Relaxed structures: R-3m Bi2Te3(0001) on Cmc21 Ag5SbS4(110)

4 cells of Bi2Te3(0001) on 1 of Ag5SbS4(110), with [10-10] along [1-10]; the film is strained by −2.3% and −4.2% in the plane and +3.9% along its normal. The learned potential PET-MAD placed the film on the substrate, for up to three pairs of terminations. DFT then relaxed up to 6 Å on each side of the interface, with the rest of the substrate held and the rest of the film rigid, and the same atoms of each slab alone.

The interface (40 Ag, 24 Bi, 32 S, 8 Sb and 36 Te atoms), relaxed in r2SCAN+rVV10:
140
Lattice="7.2866 0 0 0 8.5809 0 0 0 76.8" pbc="T T F"
S 1.92 7.111 8.76
Ag 4.087 6.183 8.993
S 6.182 5.131 9.293
Ag 6.967 7.244 10.426
Ag 2.856 8.447 10.446
Ag 1.976 5.632 10.827
Sb 5.66 3.694 11.165
S 7.092 0.343 12.272
Ag 2.178 3.043 12.366
S 4.014 5.085 12.384
S 3.413 0.966 12.482
S 0.245 4.56 12.527
Ag 5.295 7.206 12.81
Sb 1.726 8.024 13.529
Ag 5.451 1.287 14.128
Ag 0.45 2.977 14.566
Ag 3.688 4.242 14.78
Ag 6.634 5.687 14.887
S 1.46 0.867 15.508
S 4.864 7.349 15.524
S 5.526 3.059 15.942
S 1.643 5.157 15.958
Ag 3.756 1.396 16.579
Ag 6.702 8.533 16.686
Ag 2.587 7.235 17.01
Ag 5.048 5.687 17.396
Sb 1.331 3.683 17.897
Ag 5.16 2.945 18.637
S 2.955 0.312 18.923
S 6.516 0.867 19.038
S 7.001 5.157 19.01
S 3.275 4.603 19.125
Ag 1.069 7.235 19.411
Sb 4.898 7.973 20.151
Ag 1.182 1.396 20.652
Ag 3.643 2.945 21.038
Ag 6.814 4.242 21.362
Ag 2.473 5.687 21.469
S 4.586 0.867 22.09
S 0.703 7.349 22.106
S 1.366 3.059 22.524
S 4.769 5.157 22.54
Ag 6.882 1.396 23.161
Ag 2.542 8.533 23.268
Ag 5.713 7.235 23.592
Ag 0.887 5.687 23.978
Sb 4.457 3.683 24.479
Ag 1 2.945 25.219
S 6.081 0.312 25.505
S 2.355 0.867 25.62
S 2.84 5.157 25.592
S 6.401 4.603 25.707
Ag 4.195 7.235 25.993
Sb 0.738 7.973 26.733
Ag 4.308 1.396 27.234
Ag 6.769 2.945 27.619
Ag 2.653 4.242 27.944
Ag 5.599 5.687 28.051
S 0.426 0.867 28.672
S 3.829 7.349 28.688
S 4.492 3.059 29.106
S 0.609 5.157 29.122
Ag 2.722 1.396 29.743
Ag 5.62 0.05 29.819
Ag 1.606 7.27 30.076
Ag 3.861 5.543 30.48
Sb 0.304 3.749 31.112
Ag 4.021 2.925 31.899
S 1.803 0.289 32.095
S 5.909 5.301 32.1
S 5.3 0.805 32.222
Ag 7.149 7.368 32.26
S 2.233 4.644 32.351
Sb 3.683 7.967 33.445
Ag 0.016 1.359 33.771
Ag 2.382 2.911 34.225
Ag 6.329 4.211 34.159
S 3.197 0.796 35.324
S 0.179 2.902 35.73
Ag 5.269 1.902 35.77
Te 4.534 7.259 38.349
Te 0.894 0.794 38.405
Te 4.492 3.002 38.401
Te 0.899 5.138 38.388
Bi 5.726 0.817 40.151
Bi 2.05 2.969 40.194
Bi 5.734 5.156 40.159
Bi 2.089 7.255 40.165
Te 6.916 7.265 42.249
Te 3.271 0.834 42.292
Te 6.899 2.966 42.265
Te 3.278 5.103 42.291
Bi 0.806 0.823 44.385
Bi 4.449 2.968 44.385
Bi 0.806 5.114 44.385
Bi 4.449 7.259 44.385
Te 5.653 0.824 46.176
Te 2.01 2.97 46.176
Te 5.653 5.115 46.176
Te 2.01 7.26 46.176
Te 3.264 0.824 49.31
Te 6.907 2.97 49.31
Te 3.264 5.115 49.31
Te 6.907 7.26 49.31
Bi 0.821 0.823 51.1
Bi 4.464 2.969 51.1
Bi 0.821 5.114 51.1
Bi 4.464 7.259 51.1
Te 5.673 0.824 53.213
Te 2.03 2.969 53.213
Te 5.673 5.114 53.213
Te 2.03 7.259 53.213
Bi 3.235 0.823 55.324
Bi 6.878 2.968 55.324
Bi 3.235 5.114 55.324
Bi 6.878 7.259 55.324
Te 0.796 0.824 57.115
Te 4.439 2.97 57.115
Te 0.796 5.115 57.115
Te 4.439 7.26 57.115
Te 5.692 0.824 60.249
Te 2.049 2.97 60.249
Te 5.692 5.115 60.249
Te 2.049 7.26 60.249
Bi 3.25 0.823 62.039
Bi 6.893 2.969 62.039
Bi 3.25 5.114 62.039
Bi 6.893 7.259 62.039
Te 0.801 0.826 64.142
Te 4.444 2.971 64.142
Te 0.801 5.117 64.142
Te 4.444 7.262 64.142
Bi 5.635 0.826 66.266
Bi 1.991 2.971 66.266
Bi 5.635 5.117 66.266
Bi 1.991 7.262 66.266
Te 3.188 0.829 68.046
Te 6.831 2.974 68.046
Te 3.188 5.119 68.046
Te 6.831 7.264 68.046

The strained slab of R-3m Bi2Te3(0001) alone (24 Bi and 36 Te atoms), relaxed in r2SCAN+rVV10:
60
Lattice="7.2866 0 0 0 8.5809 0 0 0 43.2" pbc="T T F"
Te 0.882 0.819 6.766
Te 4.525 2.965 6.766
Te 0.882 5.11 6.766
Te 4.525 7.255 6.766
Bi 5.721 0.817 8.546
Bi 2.078 2.962 8.546
Bi 5.721 5.108 8.546
Bi 2.078 7.253 8.546
Te 3.27 0.818 10.67
Te 6.913 2.963 10.67
Te 3.27 5.108 10.67
Te 6.913 7.254 10.67
Bi 0.819 0.815 12.773
Bi 4.463 2.961 12.773
Bi 0.819 5.106 12.773
Bi 4.463 7.251 12.773
Te 5.667 0.817 14.565
Te 2.023 2.962 14.565
Te 5.667 5.107 14.565
Te 2.023 7.252 14.565
Te 3.277 0.817 17.698
Te 6.92 2.962 17.698
Te 3.277 5.107 17.698
Te 6.92 7.252 17.698
Bi 0.834 0.816 19.488
Bi 4.477 2.961 19.488
Bi 0.834 5.106 19.488
Bi 4.477 7.251 19.488
Te 5.687 0.816 21.601
Te 2.043 2.961 21.601
Te 5.687 5.106 21.601
Te 2.043 7.252 21.601
Bi 3.248 0.815 23.712
Bi 6.891 2.961 23.712
Bi 3.248 5.106 23.712
Bi 6.891 7.251 23.712
Te 0.809 0.817 25.503
Te 4.452 2.962 25.503
Te 0.809 5.107 25.503
Te 4.452 7.252 25.503
Te 5.706 0.817 28.637
Te 2.062 2.962 28.637
Te 5.706 5.107 28.637
Te 2.062 7.252 28.637
Bi 3.263 0.816 30.427
Bi 6.906 2.961 30.427
Bi 3.263 5.106 30.427
Bi 6.906 7.251 30.427
Te 0.814 0.819 32.53
Te 4.457 2.964 32.53
Te 0.814 5.109 32.53
Te 4.457 7.254 32.53
Bi 5.648 0.818 34.654
Bi 2.005 2.964 34.654
Bi 5.648 5.109 34.654
Bi 2.005 7.254 34.654
Te 3.201 0.821 36.434
Te 6.844 2.966 36.434
Te 3.201 5.112 36.434
Te 6.844 7.257 36.434
